Relaxed structures from a DFT study of a free-standing 0.83 nm diameter [100] nanowire of TiN (Fm-3m); 24 atoms per repeat

They can include metastable forms, forms that only their symmetry keeps from distorting, and reference structures, such as a clean host or a free molecule. Many lattices were held, and may come from another functional.

A wire (12 N and 12 Ti atoms), relaxed in PBEsol:
24
Lattice="4.2346 0 0 0 18.6 0 0 -9.3 16.1081" pbc="T F F"
N 2.117 3.94 4.406
Ti 0 3.92 4.597
N 0 2.349 5.753
N 0 5.465 5.779
Ti 2.117 2.477 5.881
Ti 2.117 5.338 5.949
N 2.117 6.926 7.239
N 2.117 1.001 7.344
Ti 0 1.194 7.324
Ti 0 3.878 7.282
N 2.117 3.918 7.322
Ti 0 6.755 7.366
Ti 2.117 2.545 8.743
N 0 5.382 8.786
Ti 2.117 5.422 8.826
Ti 2.117 8.107 8.784
N 0 8.299 8.764
N 0 2.374 8.869
Ti 0 3.961 10.159
Ti 0 6.823 10.227
N 2.117 3.836 10.329
N 2.117 6.951 10.355
Ti 2.117 5.38 11.51
N 0 5.36 11.702

A wire (12 N and 12 Ti atoms), relaxed in r2SCAN:
24
Lattice="4.2346 0 0 0 18.6 0 0 -9.3 16.1081" pbc="T F F"
N 2.117 3.926 4.382
Ti 4.234 3.916 4.572
N 0 2.317 5.721
N 4.234 5.469 5.761
Ti 2.117 2.449 5.854
Ti 2.117 5.348 5.933
N 2.117 6.943 7.233
N 2.117 0.978 7.331
Ti 0 1.171 7.32
Ti 0 3.86 7.265
N 2.117 3.911 7.315
Ti 0 6.771 7.356
Ti 2.118 2.529 8.752
N 0 5.389 8.793
Ti 2.117 5.44 8.843
Ti 2.117 8.129 8.788
N 0 8.322 8.777
N 0 2.357 8.875
Ti 0.001 3.952 10.175
N 2.118 3.831 10.347
Ti 0 6.851 10.254
N 2.117 6.983 10.387
Ti 2.118 5.384 11.536
N 0 5.374 11.726
